Relaxed structures from a DFT study of the reaction O-H* + AlMe3 → O-AlMe2* + CH4 (first ligand exchange) on amorphous InGaZnO4 with 6.9 OH per nm²

They can include metastable forms and reference structures, such as a clean host or a free molecule. Learned potentials proposed many of the starting structures, and made any amorphous part.

A slab (AlC3Ga12H23In12O55Zn12), relaxed in r2SCAN+rVV10 with the first 49 atoms held:
118
Lattice="10.829 0 0 0.3179 10.7511 0 0 0 27.5" pbc="T T F"
H 6.159 1.301 6.038
H 9.985 6.903 6
O 6.706 1.677 6.732
H 1.831 8.44 6.737
O 10.09 6.826 6.95
O 8.868 9.608 7.05
H 6.772 5.285 7.134
O 2.513 8.651 7.381
H 3.297 10.146 7.561
Zn 3.717 7.121 7.902
Zn 6.086 3.032 8.03
O 6.423 4.947 7.963
O 2.601 5.678 8.016
In 7.698 0.346 8.124
Zn 0.766 6.134 8.088
Ga 9.493 8.29 8.071
O 3.888 10.652 8.162
O 5.386 7.717 8.442
O 4.489 2.702 9.114
O 0.259 7.92 9.051
O 1.716 3.176 9.243
Zn 1.709 9.127 9.236
Ga 4.83 9.322 9.173
O 7.258 2.042 9.269
In 2.622 1.39 9.402
H 9.552 5.044 9.396
O 10.501 5.272 9.447
O 6.345 10.305 9.376
O 8.415 7.617 9.45
In 3.377 4.463 9.578
In 6.727 6.307 9.645
O 9.246 10.389 9.787
O 0.994 0.127 9.881
O 3.435 8.629 10.243
In 5.629 1.426 10.6
O 8.09 4.944 10.619
O 4.987 5.459 10.582
Ga 10.218 0.599 10.681
O 9.913 2.411 10.734
Zn 8.079 2.971 10.749
In 10.23 7.105 10.838
In 7.68 9.351 10.783
In 0.573 3.853 10.89
O 3.678 0.929 11.12
O 2.184 5.177 11.183
Zn 4.381 7.154 11.381
O 6.287 7.765 11.385
O 6.467 2.804 11.964
Zn 2.419 8.977 11.968
O 0.566 8.505 11.88
O 6.591 0.077 11.976
O 1.535 2.354 12.113
O 10.397 5.54 12.213
Zn 5.67 4.572 12.293
Ga 8.677 4.978 12.435
O 8.769 8.324 12.432
O 9.958 0.35 12.521
Ga 2.889 1.193 12.861
O 3.296 7.315 12.902
Ga 7.125 7.545 13.084
Ga 10.277 9.344 13.072
O 8.905 3.3 13.197
O 7.182 5.718 13.217
In 2.305 5.421 13.281
O 3.041 10.107 13.329
In 10.757 2.183 13.453
In 6.53 1.262 13.598
O 4.255 4.595 13.653
O 4.449 1.648 13.859
Zn 4.091 8.607 14.146
O 5.996 8.489 14.184
O 1.633 1.347 14.458
O 0.964 4.053 14.522
Ga 4.709 3.232 14.766
O 10.809 9.64 14.813
O 1.351 6.564 14.853
O 6.585 2.941 15.017
Ga 8.387 3.344 14.997
O 7.396 0.049 15.102
Zn 1.898 10.303 15.181
H 1.89 7.254 15.298
O 9.717 2.101 15.436
O 8.389 7.911 15.371
O 9.102 4.925 15.545
Ga 7.041 9.167 15.544
Zn 9.216 0.308 15.747
O 2.901 8.678 15.728
Ga 0.229 5.319 15.764
In 1.507 2.55 16.121
O 3.587 3.15 16.245
Zn 10.345 8.421 16.207
Ga 8.536 6.418 16.436
H 3.343 8.731 16.583
O 10.324 6.69 16.917
O 1.427 0.643 17.003
H 3.985 3.428 17.09
O 6.147 8.868 17.115
O 0.842 4.207 17.219
O 9.968 10.012 17.335
H 0.672 0.392 17.552
H 5.814 3.483 17.639
O 7.142 6.384 17.616
H 6.67 7.254 17.607
H 6.106 9.606 17.728
H 0.187 4.137 17.93
H 8.918 3.695 18.058
H 9.371 9.941 18.084
H 4.655 4.709 18.262
C 5.49 4.046 18.523
C 8.79 4.295 18.969
H 9.599 5.035 19.022
Al 7.011 5.2 19.087
H 5.137 3.333 19.272
H 8.929 3.612 19.814
H 5.806 6.985 20.521
C 6.706 6.369 20.639
H 7.54 7.056 20.818
H 6.567 5.803 21.566

A slab (AlC3Ga12H23In12O55Zn12), relaxed in r2SCAN+rVV10 with the first 49 atoms held:
118
Lattice="10.829 0 0 0.3179 10.7511 0 0 0 27.5" pbc="T T F"
H 6.159 1.301 6.038
H 9.985 6.903 6
O 6.706 1.677 6.732
H 1.831 8.44 6.737
O 10.09 6.826 6.95
O 8.868 9.608 7.05
H 6.772 5.285 7.134
O 2.513 8.651 7.381
H 3.297 10.146 7.561
Zn 3.717 7.121 7.902
Zn 6.086 3.032 8.03
O 6.423 4.947 7.963
O 2.601 5.678 8.016
In 7.698 0.346 8.124
Zn 0.766 6.134 8.088
Ga 9.493 8.29 8.071
O 3.888 10.652 8.162
O 5.386 7.717 8.442
O 4.489 2.702 9.114
O 0.259 7.92 9.051
O 1.716 3.176 9.243
Zn 1.709 9.127 9.236
Ga 4.83 9.322 9.173
O 7.258 2.042 9.269
In 2.622 1.39 9.402
H 9.552 5.044 9.396
O 10.501 5.272 9.447
O 6.345 10.305 9.376
O 8.415 7.617 9.45
In 3.377 4.463 9.578
In 6.727 6.307 9.645
O 9.246 10.389 9.787
O 0.994 0.127 9.881
O 3.435 8.629 10.243
In 5.629 1.426 10.6
O 8.09 4.944 10.619
O 4.987 5.459 10.582
Ga 10.218 0.599 10.681
O 9.913 2.411 10.734
Zn 8.079 2.971 10.749
In 10.23 7.105 10.838
In 7.68 9.351 10.783
In 0.573 3.853 10.89
O 3.678 0.929 11.12
O 2.184 5.177 11.183
Zn 4.381 7.154 11.381
O 6.287 7.765 11.385
O 6.467 2.804 11.964
Zn 2.419 8.977 11.968
O 0.567 8.503 11.883
O 6.589 0.077 11.975
O 1.538 2.358 12.113
O 10.395 5.534 12.212
Zn 5.671 4.574 12.298
Ga 8.675 4.968 12.442
O 8.771 8.324 12.431
O 9.96 0.346 12.521
Ga 2.893 1.192 12.861
O 3.301 7.315 12.905
Ga 7.128 7.545 13.08
Ga 10.279 9.341 13.079
O 8.903 3.293 13.215
O 7.182 5.718 13.217
In 2.306 5.425 13.277
O 3.049 10.105 13.328
In 10.754 2.181 13.446
In 6.541 1.274 13.591
O 4.255 4.601 13.664
O 4.451 1.647 13.864
Zn 4.101 8.609 14.146
O 6.006 8.491 14.186
O 1.635 1.342 14.448
O 0.971 4.06 14.527
Ga 4.712 3.229 14.769
O 1.322 6.594 14.822
O 10.813 9.641 14.82
O 6.591 2.954 14.987
Ga 8.399 3.34 15.031
O 7.421 0.065 15.089
Zn 1.902 10.299 15.176
H 1.873 7.27 15.274
O 9.75 2.111 15.446
O 8.405 7.927 15.371
O 9.113 4.945 15.524
Ga 7.059 9.187 15.531
Ga 0.227 5.341 15.746
O 2.904 8.675 15.725
Zn 9.23 0.323 15.763
In 1.508 2.548 16.104
Zn 10.345 8.425 16.222
O 3.615 3.108 16.27
Ga 8.532 6.425 16.425
H 3.338 8.719 16.583
O 10.318 6.686 16.934
O 1.422 0.651 17.002
H 3.78 3.76 16.97
O 6.167 8.916 17.108
O 0.93 4.26 17.178
O 9.98 10.021 17.346
H 7.131 3.046 17.385
H 0.653 0.401 17.533
H 4.386 5.36 17.514
O 7.119 6.429 17.58
H 6.683 7.318 17.571
H 6.118 9.672 17.698
H 8.646 3.749 17.989
H 0.516 4.335 18.042
H 9.376 9.957 18.09
C 7.598 3.54 18.246
C 4.617 5.091 18.557
H 4.181 4.111 18.787
Al 6.587 5.149 18.862
H 7.638 2.789 19.044
H 4.065 5.812 19.169
C 7.147 5.875 20.607
H 8.236 5.939 20.711
H 6.752 6.882 20.781
H 6.79 5.259 21.44

A slab (AlC3Ga12H23In12O55Zn12), relaxed in r2SCAN+rVV10 with the first 49 atoms held:
118
Lattice="10.829 0 0 0.3179 10.7511 0 0 0 27.5" pbc="T T F"
H 6.159 1.301 6.038
H 9.985 6.903 6
O 6.706 1.677 6.732
H 1.831 8.44 6.737
O 10.09 6.826 6.95
O 8.868 9.608 7.05
H 6.772 5.285 7.134
O 2.513 8.651 7.381
H 3.297 10.146 7.561
Zn 3.717 7.121 7.902
Zn 6.086 3.032 8.03
O 6.423 4.947 7.963
O 2.601 5.678 8.016
In 7.698 0.346 8.124
Zn 0.766 6.134 8.088
Ga 9.493 8.29 8.071
O 3.888 10.652 8.162
O 5.386 7.717 8.442
O 4.489 2.702 9.114
O 0.259 7.92 9.051
O 1.716 3.176 9.243
Zn 1.709 9.127 9.236
Ga 4.83 9.322 9.173
O 7.258 2.042 9.269
In 2.622 1.39 9.402
H 9.552 5.044 9.396
O 10.501 5.272 9.447
O 6.345 10.305 9.376
O 8.415 7.617 9.45
In 3.377 4.463 9.578
In 6.727 6.307 9.645
O 9.246 10.389 9.787
O 0.994 0.127 9.881
O 3.435 8.629 10.243
In 5.629 1.426 10.6
O 8.09 4.944 10.619
O 4.987 5.459 10.582
Ga 10.218 0.599 10.681
O 9.913 2.411 10.734
Zn 8.079 2.971 10.749
In 10.23 7.105 10.838
In 7.68 9.351 10.783
In 0.573 3.853 10.89
O 3.678 0.929 11.12
O 2.184 5.177 11.183
Zn 4.381 7.154 11.381
O 6.287 7.765 11.385
O 6.467 2.804 11.964
Zn 2.419 8.977 11.968
O 0.565 8.507 11.877
O 6.585 0.077 11.968
O 1.539 2.342 12.103
O 10.404 5.544 12.214
Zn 5.677 4.575 12.288
Ga 8.681 4.987 12.429
O 8.767 8.316 12.441
O 9.958 0.344 12.52
Ga 2.895 1.183 12.863
O 3.292 7.312 12.908
Ga 7.114 7.551 13.082
Ga 10.275 9.338 13.077
O 8.922 3.308 13.183
O 7.191 5.721 13.225
In 2.299 5.437 13.276
O 3.058 10.098 13.328
In 10.761 2.168 13.437
In 6.525 1.24 13.606
O 4.264 4.62 13.658
O 4.446 1.661 13.881
O 6.002 8.487 14.186
Zn 4.094 8.6 14.172
O 1.634 1.324 14.447
O 0.994 4.05 14.486
Ga 4.744 3.253 14.755
O 1.245 6.605 14.844
O 10.799 9.611 14.818
O 7.428 -0.001 15.042
O 6.611 2.945 15.004
Ga 8.408 3.352 14.976
Zn 1.881 10.278 15.191
H 1.798 7.271 15.316
O 9.733 2.115 15.427
O 9.145 4.949 15.512
O 8.361 7.893 15.475
Ga 6.995 9.171 15.603
Zn 9.2 0.326 15.748
Ga 0.212 5.293 15.71
O 2.876 8.649 15.727
In 1.551 2.54 16.09
Zn 10.221 8.443 16.23
O 3.642 3.192 16.27
Ga 8.414 6.354 16.463
H 3.315 8.726 16.583
H 3.723 3.943 16.869
O 1.425 0.655 16.988
O 10.244 6.671 17.022
O 0.968 4.266 17.135
O 6.024 9.168 17.113
O 9.976 10.051 17.333
H 0.672 0.415 17.545
O 6.974 6.068 17.48
H 6.071 8.291 17.517
H 0.514 4.31 17.993
H 9.373 9.951 18.078
H 7.19 5.722 18.352
H 2.279 6.624 18.41
H 1.737 8.291 18.606
H 9.42 4.264 18.835
Al 10.556 6.7 18.89
H 8.362 8.224 18.9
C 1.615 7.272 18.995
C 10.08 4.838 19.502
C 9.194 7.987 19.578
H 10.897 4.162 19.79
H 9.656 8.938 19.867
H 2.013 7.29 20.015
H 9.507 4.964 20.427
H 8.716 7.605 20.487

A slab (AlC3Ga12H23In12O55Zn12), relaxed in r2SCAN+rVV10 with the first 49 atoms held:
118
Lattice="10.829 0 0 0.3179 10.7511 0 0 0 27.5" pbc="T T F"
H 6.159 1.301 6.038
H 9.985 6.903 6
O 6.706 1.677 6.732
H 1.832 8.44 6.737
O 10.09 6.826 6.95
O 8.868 9.608 7.05
H 6.772 5.285 7.134
O 2.513 8.651 7.381
H 3.297 10.146 7.561
Zn 3.717 7.121 7.902
Zn 6.086 3.032 8.03
O 6.423 4.947 7.963
O 2.601 5.678 8.016
In 7.698 0.346 8.124
Zn 0.766 6.134 8.088
Ga 9.493 8.29 8.071
O 3.888 10.652 8.162
O 5.386 7.717 8.442
O 4.489 2.702 9.114
O 0.259 7.92 9.051
O 1.716 3.176 9.243
Zn 1.709 9.127 9.236
Ga 4.83 9.322 9.173
O 7.258 2.042 9.269
In 2.622 1.39 9.402
H 9.552 5.044 9.396
O 10.501 5.272 9.447
O 8.415 7.617 9.45
O 6.345 10.305 9.376
In 3.377 4.463 9.578
In 6.727 6.307 9.645
O 9.246 10.39 9.787
O 0.994 0.127 9.881
O 3.435 8.628 10.243
In 5.629 1.426 10.6
O 8.09 4.944 10.619
O 4.987 5.459 10.582
Ga 10.218 0.599 10.681
O 9.913 2.411 10.734
Zn 8.079 2.971 10.749
In 10.23 7.105 10.838
In 7.68 9.351 10.783
In 0.573 3.853 10.89
O 3.678 0.929 11.12
O 2.184 5.177 11.183
Zn 4.381 7.154 11.381
O 6.286 7.765 11.385
O 6.467 2.804 11.964
Zn 2.419 8.978 11.968
O 0.566 8.505 11.88
O 6.592 0.077 11.975
O 1.535 2.354 12.113
O 10.397 5.54 12.213
Zn 5.671 4.573 12.293
Ga 8.676 4.978 12.435
O 8.769 8.324 12.431
O 9.958 0.35 12.521
Ga 2.889 1.193 12.861
O 3.295 7.315 12.901
Ga 7.125 7.546 13.085
Ga 10.277 9.344 13.072
O 8.905 3.3 13.196
O 7.182 5.718 13.217
In 2.306 5.42 13.28
O 3.041 10.108 13.329
In 10.757 2.183 13.453
In 6.529 1.262 13.598
O 4.256 4.596 13.653
O 4.448 1.649 13.859
Zn 4.09 8.606 14.146
O 5.994 8.49 14.183
O 1.633 1.347 14.459
O 0.964 4.053 14.522
Ga 4.709 3.233 14.767
O 10.808 9.641 14.813
O 1.352 6.563 14.853
O 6.585 2.941 15.017
Ga 8.387 3.343 14.997
O 7.395 0.05 15.102
Zn 1.898 10.303 15.18
H 1.889 7.255 15.298
O 9.716 2.101 15.436
O 8.386 7.91 15.366
O 9.102 4.926 15.542
Ga 7.04 9.168 15.543
Zn 9.214 0.308 15.748
O 2.9 8.677 15.728
Ga 0.228 5.319 15.762
In 1.507 2.55 16.121
O 3.586 3.15 16.245
Zn 10.343 8.421 16.206
Ga 8.535 6.418 16.431
H 3.34 8.729 16.583
O 10.322 6.69 16.915
O 1.428 0.642 17.004
H 3.986 3.425 17.091
O 6.146 8.868 17.113
O 0.84 4.207 17.218
O 9.961 10.01 17.336
H 0.673 0.392 17.553
H 5.817 3.488 17.63
O 7.138 6.383 17.609
H 6.668 7.253 17.603
H 6.098 9.607 17.725
H 0.186 4.138 17.929
H 8.919 3.697 18.054
H 9.362 9.937 18.082
H 4.653 4.703 18.265
C 5.494 4.044 18.52
C 8.792 4.298 18.964
H 9.6 5.039 19.014
Al 7.012 5.201 19.082
H 5.147 3.322 19.264
H 8.933 3.617 19.81
H 5.82 7.006 20.501
C 6.71 6.378 20.629
H 7.552 7.054 20.812
H 6.555 5.818 21.557

A slab (AlC2Ga12H19In12O55Zn12), relaxed in r2SCAN+rVV10 with the first 49 atoms held:
113
Lattice="10.829 0 0 0.3179 10.7511 0 0 0 27.5" pbc="T T F"
H 6.159 1.301 6.038
H 9.985 6.903 6
O 6.706 1.677 6.732
H 1.831 8.44 6.737
O 10.09 6.826 6.95
O 8.868 9.608 7.05
H 6.772 5.285 7.134
O 2.513 8.651 7.381
H 3.297 10.146 7.561
Zn 3.717 7.121 7.902
Zn 6.086 3.032 8.03
O 6.423 4.947 7.963
O 2.601 5.678 8.016
In 7.698 0.346 8.124
Zn 0.766 6.134 8.088
Ga 9.493 8.29 8.071
O 3.888 10.652 8.162
O 5.386 7.717 8.442
O 4.489 2.702 9.114
O 0.259 7.92 9.051
O 1.716 3.176 9.243
Zn 1.709 9.127 9.236
Ga 4.83 9.322 9.173
O 7.258 2.042 9.269
In 2.622 1.39 9.402
H 9.552 5.044 9.396
O 10.501 5.272 9.447
O 6.345 10.305 9.376
O 8.415 7.617 9.45
In 3.377 4.463 9.578
In 6.727 6.307 9.645
O 9.246 10.389 9.787
O 0.994 0.127 9.881
O 3.435 8.629 10.243
In 5.629 1.426 10.6
O 8.09 4.944 10.619
O 4.987 5.459 10.582
Ga 10.218 0.599 10.681
O 9.913 2.411 10.734
Zn 8.079 2.971 10.749
In 10.23 7.105 10.838
In 7.68 9.351 10.783
In 0.573 3.853 10.89
O 3.678 0.929 11.12
O 2.184 5.177 11.183
Zn 4.381 7.154 11.381
O 6.287 7.765 11.385
O 6.467 2.804 11.964
Zn 2.419 8.977 11.968
O 0.547 8.521 11.883
O 6.555 0.07 11.98
O 10.421 5.548 12.205
O 1.527 2.334 12.282
Zn 5.69 4.575 12.272
Ga 8.697 4.99 12.439
O 9.988 0.35 12.532
O 8.739 8.313 12.466
Ga 2.937 1.223 12.827
O 3.277 7.361 12.889
Ga 7.081 7.54 13.074
Ga 10.237 9.344 13.083
O 8.931 3.31 13.158
O 7.18 5.719 13.194
In 2.288 5.456 13.278
O 2.956 10.183 13.326
In 6.496 1.269 13.611
In 10.744 2.157 13.617
O 4.244 4.649 13.581
O 4.393 1.72 13.899
O 5.962 8.451 14.178
Zn 4.066 8.61 14.173
O 1.005 4.086 14.525
Ga 4.751 3.357 14.761
O 1.288 6.619 14.818
O 10.704 9.57 14.843
O 1.416 1.277 14.905
O 6.582 2.991 14.926
Ga 8.353 3.436 14.954
Zn 1.783 10.152 14.995
O 7.344 0.008 15.055
H 1.815 7.273 15.318
O 9.554 2.134 15.44
O 9.097 5.059 15.352
Ga 6.833 9.223 15.627
Ga 10.973 5.386 15.716
O 2.882 8.726 15.742
Zn 9.1 0.352 15.804
O 8.177 7.996 15.831
In 1.832 2.824 16.129
O 3.835 3.477 16.318
Zn 10.132 8.466 16.35
H 3.494 8.949 16.464
Ga 8.433 6.324 16.564
O 5.485 9.371 16.838
O 10.249 6.684 16.954
H 6.074 1.269 17.063
O 0.674 4.236 17.159
H 5.538 10.196 17.333
O 9.992 10.13 17.37
O 7.154 5.524 17.519
H 6.465 6.126 17.814
O 2.66 1.859 17.895
C 5.846 1.744 18.024
Al 4.223 2.859 17.981
H 0.895 4.656 17.995
H 9.434 10.153 18.151
H 6.709 2.378 18.257
H 2.127 1.627 18.657
H 5.812 0.969 18.8
H 3.214 4.974 19.111
C 4.007 4.255 19.346
H 4.929 4.834 19.461
H 3.779 3.848 20.337

A slab (AlC2Ga12H19In12O55Zn12), relaxed in r2SCAN+rVV10 with the first 49 atoms held:
113
Lattice="10.829 0 0 0.3179 10.7511 0 0 0 27.5" pbc="T T F"
H 6.159 1.301 6.038
H 9.985 6.903 6
O 6.706 1.677 6.732
H 1.831 8.44 6.737
O 10.09 6.826 6.95
O 8.868 9.608 7.05
H 6.772 5.285 7.134
O 2.513 8.651 7.381
H 3.297 10.146 7.561
Zn 3.717 7.121 7.902
Zn 6.086 3.032 8.03
O 6.423 4.947 7.963
O 2.601 5.678 8.016
In 7.698 0.346 8.124
Zn 0.766 6.134 8.088
Ga 9.493 8.29 8.071
O 3.888 10.652 8.162
O 5.386 7.717 8.442
O 4.489 2.702 9.114
O 0.259 7.92 9.051
O 1.716 3.176 9.243
Zn 1.709 9.127 9.236
Ga 4.83 9.322 9.173
O 7.258 2.042 9.269
In 2.622 1.39 9.402
H 9.552 5.044 9.396
O 10.501 5.272 9.447
O 6.345 10.305 9.376
O 8.415 7.617 9.45
In 3.377 4.463 9.578
In 6.727 6.307 9.645
O 9.246 10.389 9.787
O 0.994 0.127 9.881
O 3.435 8.629 10.243
In 5.629 1.426 10.6
O 8.09 4.944 10.619
O 4.987 5.459 10.582
Ga 10.218 0.599 10.681
O 9.913 2.411 10.734
Zn 8.079 2.971 10.749
In 10.23 7.105 10.838
In 7.68 9.351 10.783
In 0.573 3.853 10.89
O 3.678 0.929 11.12
O 2.184 5.177 11.183
Zn 4.381 7.154 11.381
O 6.287 7.765 11.385
O 6.467 2.804 11.964
Zn 2.419 8.977 11.968
O 0.546 8.523 11.881
O 6.554 0.069 11.98
O 10.422 5.55 12.206
O 1.527 2.333 12.284
Zn 5.688 4.574 12.271
Ga 8.697 4.995 12.433
O 9.986 0.351 12.532
O 8.738 8.309 12.468
Ga 2.936 1.22 12.826
O 3.279 7.364 12.89
Ga 7.077 7.536 13.073
Ga 10.233 9.344 13.081
O 8.934 3.319 13.157
O 7.18 5.716 13.193
In 2.286 5.459 13.277
O 2.955 10.183 13.328
In 6.491 1.263 13.617
In 10.742 2.157 13.616
O 4.24 4.649 13.578
O 4.391 1.719 13.899
O 5.966 8.44 14.186
Zn 4.068 8.609 14.184
O 0.992 4.084 14.524
Ga 4.743 3.357 14.758
O 1.283 6.615 14.813
O 10.695 9.567 14.842
O 1.404 1.272 14.91
O 6.578 2.994 14.934
Ga 8.35 3.444 14.944
Zn 1.778 10.147 14.993
O 7.666 10.748 15.051
H 1.808 7.272 15.313
O 9.545 2.14 15.44
O 9.081 5.064 15.386
Ga 6.821 9.22 15.642
Ga 10.967 5.387 15.715
O 2.862 8.714 15.737
Zn 9.101 0.351 15.795
O 8.157 7.996 15.899
In 1.817 2.822 16.129
O 3.82 3.477 16.311
Zn 10.128 8.474 16.359
H 3.474 8.944 16.459
Ga 8.447 6.333 16.628
O 5.415 9.479 16.762
O 10.273 6.693 16.959
H 6.133 1.376 17.088
O 0.661 4.232 17.17
H 5.477 10.315 17.236
O 10.002 10.144 17.37
O 7.149 5.701 17.678
O 2.658 1.864 17.898
Al 4.2 2.892 17.985
H 0.957 4.679 17.968
C 5.842 1.795 18.058
H 7.392 4.898 18.146
H 9.44 10.16 18.148
H 6.696 2.4 18.388
H 2.129 1.62 18.659
H 5.764 0.975 18.782
H 4.755 5.068 19.206
C 3.979 4.304 19.328
H 3.021 4.832 19.262
H 4.061 3.932 20.354

A slab (AlC2Ga12H19In12O55Zn12), relaxed in r2SCAN+rVV10 with the first 49 atoms held:
113
Lattice="10.829 0 0 0.3179 10.7511 0 0 0 27.5" pbc="T T F"
H 6.159 1.301 6.038
H 9.985 6.903 6
O 6.706 1.677 6.732
H 1.831 8.44 6.737
O 10.09 6.826 6.95
O 8.868 9.608 7.05
H 6.772 5.285 7.134
O 2.513 8.651 7.381
H 3.297 10.146 7.561
Zn 3.717 7.121 7.902
Zn 6.086 3.032 8.03
O 6.423 4.947 7.963
O 2.601 5.678 8.016
In 7.698 0.346 8.124
Zn 0.766 6.134 8.088
Ga 9.493 8.29 8.071
O 3.888 10.652 8.162
O 5.386 7.717 8.442
O 4.489 2.702 9.114
O 0.259 7.92 9.051
O 1.716 3.176 9.243
Zn 1.709 9.127 9.236
Ga 4.83 9.322 9.173
O 7.258 2.042 9.269
In 2.622 1.39 9.402
H 9.552 5.044 9.396
O 10.501 5.272 9.447
O 6.345 10.305 9.376
O 8.415 7.617 9.45
In 3.377 4.463 9.578
In 6.727 6.307 9.645
O 9.246 10.389 9.787
O 0.994 0.127 9.881
O 3.435 8.629 10.243
In 5.629 1.426 10.6
O 8.09 4.944 10.619
O 4.987 5.459 10.582
Ga 10.218 0.599 10.681
O 9.913 2.411 10.734
Zn 8.079 2.971 10.749
In 10.23 7.105 10.838
In 7.68 9.351 10.783
In 0.573 3.853 10.89
O 3.678 0.929 11.12
O 2.184 5.177 11.183
Zn 4.381 7.154 11.381
O 6.287 7.765 11.385
O 6.467 2.804 11.964
Zn 2.419 8.977 11.968
O 0.557 8.515 11.88
O 6.568 0.082 11.974
O 10.422 5.552 12.214
O 1.52 2.343 12.3
Zn 5.692 4.581 12.27
Ga 8.692 4.998 12.431
O 8.758 8.32 12.422
O 9.994 0.353 12.528
Ga 2.923 1.221 12.812
O 3.254 7.353 12.886
O 8.939 3.314 13.142
Ga 7.116 7.563 13.116
Ga 10.241 9.346 13.063
O 7.181 5.727 13.199
In 2.259 5.46 13.277
O 2.922 10.194 13.33
In 6.433 1.241 13.619
In 10.736 2.139 13.628
O 4.221 4.653 13.563
O 4.353 1.719 13.907
O 5.914 8.557 14.077
Zn 4.036 8.594 14.168
O 0.969 4.086 14.543
Ga 4.716 3.364 14.746
O 1.26 6.614 14.842
O 10.71 9.601 14.823
O 6.541 2.983 14.921
Ga 8.315 3.382 14.908
O 1.388 1.29 14.956
Zn 1.784 10.171 15.002
O 7.241 0.013 15.106
H 1.796 7.26 15.341
O 8.192 7.888 15.341
O 9.507 2.089 15.421
O 9.051 4.968 15.412
Ga 6.839 9.152 15.578
Ga 10.932 5.369 15.731
Zn 9.003 0.347 15.838
O 2.887 8.742 15.755
In 1.82 2.846 16.152
Zn 10.107 8.43 16.204
O 3.814 3.516 16.308
Ga 8.357 6.372 16.392
H 3.465 8.928 16.51
O 10.149 6.696 16.904
O 5.748 9.018 17.011
O 0.653 4.257 17.191
H 5.888 1.089 17.321
O 9.726 9.983 17.341
O 6.882 6.215 17.395
H 5.864 8.132 17.385
O 2.665 1.947 17.945
H 6.756 2.515 17.882
Al 4.218 2.955 17.988
H 0.927 4.693 18.002
H 6.841 5.449 17.973
H 9.071 9.925 18.041
C 5.869 1.894 18.062
H 2.155 1.688 18.714
H 6.004 1.429 19.045
H 3.063 5.002 19.104
C 3.975 4.421 19.283
H 4.794 5.147 19.254
H 3.921 4.063 20.317

A slab (AlC2Ga12H19In12O55Zn12), relaxed in r2SCAN+rVV10 with the first 49 atoms held:
113
Lattice="10.829 0 0 0.3179 10.7511 0 0 0 27.5" pbc="T T F"
H 6.159 1.301 6.038
H 9.985 6.903 6
O 6.706 1.677 6.732
H 1.832 8.44 6.737
O 10.09 6.826 6.95
O 8.868 9.608 7.05
H 6.772 5.285 7.134
O 2.513 8.651 7.381
H 3.297 10.146 7.561
Zn 3.717 7.121 7.902
Zn 6.086 3.032 8.03
O 6.423 4.947 7.963
O 2.601 5.678 8.016
In 7.698 0.346 8.124
Zn 0.766 6.134 8.088
Ga 9.493 8.29 8.071
O 3.888 10.652 8.162
O 5.386 7.717 8.442
O 4.489 2.702 9.114
O 0.259 7.92 9.051
O 1.716 3.176 9.243
Zn 1.709 9.127 9.236
Ga 4.83 9.322 9.173
O 7.258 2.042 9.269
In 2.622 1.39 9.402
H 9.552 5.044 9.396
O 10.501 5.272 9.447
O 8.415 7.617 9.45
O 6.345 10.305 9.376
In 3.377 4.463 9.578
In 6.727 6.307 9.645
O 9.246 10.39 9.787
O 0.994 0.127 9.881
O 3.435 8.628 10.243
In 5.629 1.426 10.6
O 8.09 4.944 10.619
O 4.987 5.459 10.582
Ga 10.218 0.599 10.681
O 9.913 2.411 10.734
Zn 8.079 2.971 10.749
In 10.23 7.105 10.838
In 7.68 9.351 10.783
In 0.573 3.853 10.89
O 3.678 0.929 11.12
O 2.184 5.177 11.183
Zn 4.381 7.154 11.381
O 6.286 7.765 11.385
O 6.467 2.804 11.964
Zn 2.419 8.978 11.968
O 0.563 8.503 11.888
O 6.577 0.071 11.974
O 1.528 2.296 12.073
O 10.388 5.542 12.207
Zn 5.675 4.573 12.29
Ga 8.67 4.98 12.433
O 9.959 0.336 12.524
O 8.76 8.324 12.456
Ga 2.891 1.193 12.869
O 3.314 7.33 12.916
Ga 7.105 7.549 13.079
Ga 10.28 9.333 13.099
O 8.903 3.292 13.179
O 7.174 5.721 13.209
In 2.323 5.449 13.251
O 3.031 10.115 13.339
In 10.765 2.165 13.43
In 6.534 1.257 13.6
O 4.261 4.612 13.654
O 4.448 1.651 13.888
O 6.014 8.478 14.221
Zn 4.098 8.632 14.177
O 0.974 4.048 14.345
O 1.645 1.387 14.493
O 1.179 6.634 14.724
Ga 4.717 3.246 14.768
O 10.801 9.626 14.848
O 6.592 2.944 15.013
Ga 8.386 3.357 14.975
O 7.451 0.037 15.056
H 1.724 7.283 15.224
Zn 1.881 10.34 15.213
O 9.737 2.144 15.438
O 9.097 4.995 15.42
Ga 0.161 5.266 15.521
O 8.415 7.919 15.513
Ga 7.057 9.183 15.585
O 2.84 8.675 15.71
Zn 9.247 0.335 15.756
In 1.456 2.638 16.136
O 3.598 3.229 16.271
Zn 10.26 8.429 16.274
Ga 8.432 6.356 16.487
H 3.218 8.644 16.596
H 3.718 3.978 16.866
O 1.393 0.727 17.014
O 10.276 6.647 17.027
O 0.796 4.378 17.061
O 6.16 9.044 17.151
O 9.943 10.042 17.373
O 7.026 5.952 17.491
H 0.683 0.483 17.621
H 5.944 9.884 17.563
H 2.754 6.692 17.714
H 6.545 6.762 17.71
H 9.279 9.983 18.065
Al 0.447 5.686 18.283
C 2.093 6.728 18.59
H 1.892 7.786 18.795
H 9.183 4.642 19.373
H 2.678 6.359 19.438
C 10.115 5.087 19.737
H 10.604 4.333 20.362
H 9.83 5.907 20.404
